Relaxed structures from a DFT study of CH2CHCHC adsorbed on Ru(0001)

They can include metastable forms and reference structures, such as a clean host or a free molecule. Learned potentials proposed many of the starting structures, and made any amorphous part.

A slab (C4H4Ru64), relaxed in rev-vdW-DF2 with the first 32 atoms held:
72
Lattice="10.8425 0 0 -5.4212 9.3898 0 0 0 22.5" pbc="T T F"
Ru 0 1.565 6
Ru 2.711 1.565 6
Ru 5.421 1.565 6
Ru 8.132 1.565 6
Ru -1.355 3.912 6
Ru 1.355 3.912 6
Ru 4.066 3.912 6
Ru 6.777 3.912 6
Ru -2.711 6.26 6
Ru 0 6.26 6
Ru 2.711 6.26 6
Ru 5.421 6.26 6
Ru -4.066 8.607 6
Ru -1.355 8.607 6
Ru 1.355 8.607 6
Ru 4.066 8.607 6
Ru 1.355 0.783 8.138
Ru 4.066 0.783 8.138
Ru 6.777 0.783 8.138
Ru 9.487 0.783 8.138
Ru 0 3.13 8.138
Ru 2.711 3.13 8.138
Ru 5.421 3.13 8.138
Ru 8.132 3.13 8.138
Ru -1.355 5.477 8.138
Ru 1.355 5.477 8.138
Ru 4.066 5.477 8.138
Ru 6.777 5.477 8.138
Ru -2.711 7.825 8.138
Ru 0 7.825 8.138
Ru 2.711 7.825 8.138
Ru 5.421 7.825 8.138
Ru -0.001 6.262 10.233
Ru 0.004 1.554 10.277
Ru 2.719 1.566 10.269
Ru 5.428 1.559 10.277
Ru 8.139 1.562 10.265
Ru -1.353 3.922 10.271
Ru 1.355 3.907 10.273
Ru 4.072 3.908 10.267
Ru 6.786 3.91 10.269
Ru -2.694 6.253 10.279
Ru 2.728 6.253 10.261
Ru 5.43 6.258 10.268
Ru -4.073 8.611 10.272
Ru -1.356 8.598 10.27
Ru 1.364 8.597 10.274
Ru 4.069 8.604 10.273
Ru 1.361 0.796 12.331
Ru 4.068 0.776 12.334
Ru 6.755 0.78 12.328
Ru 9.501 0.801 12.325
Ru -0.002 3.084 12.326
Ru 2.715 3.116 12.327
Ru 5.425 3.136 12.329
Ru 8.149 3.153 12.338
Ru 1.408 5.451 12.35
Ru 4.11 5.461 12.327
Ru 6.79 5.479 12.338
Ru -2.756 7.847 12.332
Ru 5.437 7.816 12.326
Ru -1.416 5.435 12.433
Ru 2.739 7.843 12.425
Ru -0.021 7.921 12.383
C -0.051 6.324 13.594
C 1.023 5.91 14.45
C 2.227 6.706 14.605
C 2.327 8.126 14.571
H 1.409 8.702 14.743
H 3.094 6.154 14.99
H 3.222 8.562 15.024
H 0.928 5.013 15.072

A slab (C4H4Ru64), relaxed in rev-vdW-DF2 with the first 32 atoms held:
72
Lattice="10.8425 0 0 -5.4212 9.3898 0 0 0 22.5" pbc="T T F"
Ru 0 1.565 6
Ru 2.711 1.565 6
Ru 5.421 1.565 6
Ru 8.132 1.565 6
Ru -1.355 3.912 6
Ru 1.355 3.912 6
Ru 4.066 3.912 6
Ru 6.777 3.912 6
Ru -2.711 6.26 6
Ru 0 6.26 6
Ru 2.711 6.26 6
Ru 5.421 6.26 6
Ru -4.066 8.607 6
Ru -1.355 8.607 6
Ru 1.355 8.607 6
Ru 4.066 8.607 6
Ru 1.355 0.783 8.138
Ru 4.066 0.783 8.138
Ru 6.777 0.783 8.138
Ru 9.487 0.783 8.138
Ru 0 3.13 8.138
Ru 2.711 3.13 8.138
Ru 5.421 3.13 8.138
Ru 8.132 3.13 8.138
Ru -1.355 5.477 8.138
Ru 1.355 5.477 8.138
Ru 4.066 5.477 8.138
Ru 6.777 5.477 8.138
Ru -2.711 7.825 8.138
Ru 0 7.825 8.138
Ru 2.711 7.825 8.138
Ru 5.421 7.825 8.138
Ru 2.717 6.247 10.232
Ru -4.054 8.601 10.248
Ru 0.005 1.562 10.273
Ru 2.715 1.55 10.282
Ru 5.431 1.559 10.271
Ru 8.132 1.568 10.277
Ru -1.348 3.908 10.267
Ru 1.358 3.919 10.279
Ru 4.058 3.906 10.277
Ru 6.783 3.91 10.275
Ru 0.017 6.248 10.274
Ru -2.707 6.262 10.267
Ru 5.425 6.263 10.267
Ru -1.359 8.606 10.272
Ru 1.346 8.609 10.256
Ru 4.081 8.603 10.273
Ru 1.379 0.785 12.321
Ru 4.084 0.782 12.332
Ru 6.761 0.786 12.327
Ru 2.708 3.08 12.329
Ru 5.419 3.122 12.337
Ru 8.132 3.147 12.33
Ru 0.012 3.158 12.34
Ru -1.326 5.475 12.336
Ru 6.769 5.469 12.33
Ru -2.701 7.806 12.326
Ru -0.043 7.842 12.324
Ru 2.696 7.86 12.317
Ru 9.491 0.8 12.359
Ru 4.154 5.42 12.38
Ru 1.302 5.451 12.44
Ru 5.4 7.869 12.467
C 2.762 6.203 13.597
C 5.007 9.034 14.314
H 9.594 0.416 14.357
C 3.121 7.331 14.397
C 4.576 7.672 14.495
H 0.476 0.005 14.841
H 5.223 7.001 15.073
H 2.428 7.752 15.139

A slab (C4H4Ru64), relaxed in rev-vdW-DF2 with the first 32 atoms held:
72
Lattice="10.8425 0 0 -5.4212 9.3898 0 0 0 22.5" pbc="T T F"
Ru 0 1.565 6
Ru 2.711 1.565 6
Ru 5.421 1.565 6
Ru 8.132 1.565 6
Ru -1.355 3.912 6
Ru 1.355 3.912 6
Ru 4.066 3.912 6
Ru 6.777 3.912 6
Ru -2.711 6.26 6
Ru 0 6.26 6
Ru 2.711 6.26 6
Ru 5.421 6.26 6
Ru -4.066 8.607 6
Ru -1.355 8.607 6
Ru 1.355 8.607 6
Ru 4.066 8.607 6
Ru 1.355 0.783 8.138
Ru 4.066 0.783 8.138
Ru 6.777 0.783 8.138
Ru 9.487 0.783 8.138
Ru 0 3.13 8.138
Ru 2.711 3.13 8.138
Ru 5.421 3.13 8.138
Ru 8.132 3.13 8.138
Ru -1.355 5.477 8.138
Ru 1.355 5.477 8.138
Ru 4.066 5.477 8.138
Ru 6.777 5.477 8.138
Ru -2.711 7.825 8.138
Ru 0 7.825 8.138
Ru 2.711 7.825 8.138
Ru 5.421 7.825 8.138
Ru 1.366 8.592 10.242
Ru 0.015 1.558 10.273
Ru 2.705 1.565 10.268
Ru 5.42 1.574 10.255
Ru 8.149 1.568 10.257
Ru -1.348 3.909 10.27
Ru 1.362 3.894 10.276
Ru 4.08 3.905 10.267
Ru 6.778 3.909 10.261
Ru -2.705 6.256 10.275
Ru 0.008 6.259 10.265
Ru 2.71 6.266 10.285
Ru 5.426 6.257 10.267
Ru -4.059 8.602 10.27
Ru -1.345 8.591 10.287
Ru 4.061 8.597 10.278
Ru 1.357 0.774 12.331
Ru 4.033 0.772 12.345
Ru 6.794 0.823 12.341
Ru 9.53 0.805 12.324
Ru -0.004 3.114 12.334
Ru 2.693 3.139 12.325
Ru 8.159 3.143 12.317
Ru 1.358 5.424 12.328
Ru -1.347 5.479 12.335
Ru 4.056 5.497 12.332
Ru 6.78 5.484 12.327
Ru -2.701 7.803 12.339
Ru 5.396 7.821 12.339
Ru 5.424 3.127 12.403
Ru -0.077 7.758 12.401
Ru 2.77 7.785 12.435
C 1.314 8.559 13.612
H 4.506 0.694 14.288
C 5.515 1.228 14.264
C 6.657 0.348 14.439
C 5.489 2.651 14.548
H 4.568 3.035 14.997
H 6.398 3.063 15.004
H 7.471 0.643 15.11

A slab (C4H4Ru64), relaxed in rev-vdW-DF2 with the first 32 atoms held:
72
Lattice="10.8425 0 0 -5.4212 9.3898 0 0 0 22.5" pbc="T T F"
Ru 0 1.565 6
Ru 2.711 1.565 6
Ru 5.421 1.565 6
Ru 8.132 1.565 6
Ru -1.355 3.912 6
Ru 1.355 3.912 6
Ru 4.066 3.912 6
Ru 6.777 3.912 6
Ru -2.711 6.26 6
Ru 0 6.26 6
Ru 2.711 6.26 6
Ru 5.421 6.26 6
Ru -4.066 8.607 6
Ru -1.355 8.607 6
Ru 1.355 8.607 6
Ru 4.066 8.607 6
Ru 1.355 0.783 8.138
Ru 4.066 0.783 8.138
Ru 6.777 0.783 8.138
Ru 9.487 0.783 8.138
Ru 0 3.13 8.138
Ru 2.711 3.13 8.138
Ru 5.421 3.13 8.138
Ru 8.132 3.13 8.138
Ru -1.355 5.477 8.138
Ru 1.355 5.477 8.138
Ru 4.066 5.477 8.138
Ru 6.777 5.477 8.138
Ru -2.711 7.825 8.138
Ru 0 7.825 8.138
Ru 2.711 7.825 8.138
Ru 5.421 7.825 8.138
Ru 1.352 3.928 10.222
Ru 6.798 3.925 10.247
Ru -1.343 8.598 10.239
Ru 0.007 1.568 10.268
Ru 2.72 1.557 10.279
Ru 5.422 1.553 10.275
Ru 8.137 1.565 10.267
Ru -1.347 3.901 10.275
Ru 4.066 3.914 10.259
Ru 2.729 6.244 10.278
Ru -2.704 6.262 10.281
Ru 0.009 6.255 10.283
Ru 5.43 6.254 10.262
Ru -4.054 8.6 10.273
Ru 1.359 8.603 10.281
Ru 4.078 8.602 10.26
Ru 1.319 0.754 12.332
Ru 6.82 0.753 12.335
Ru 9.485 0.783 12.331
Ru 0.02 3.13 12.327
Ru 8.152 3.131 12.325
Ru -1.354 5.466 12.332
Ru 1.348 5.483 12.324
Ru 6.813 5.507 12.323
Ru -2.698 7.843 12.333
Ru 0.007 7.838 12.329
Ru 2.71 7.841 12.324
Ru 5.431 7.838 12.326
Ru 2.677 3.072 12.383
Ru 5.461 3.128 12.35
Ru 4.063 5.49 12.441
Ru 4.063 0.791 12.452
C 3.996 2.376 13.717
C 4.93 3.121 14.49
C 4.845 4.574 14.605
C 3.661 5.359 14.602
H 2.709 4.847 14.785
H 5.766 5.059 14.954
H 3.733 6.361 15.032
H 5.688 2.617 15.1
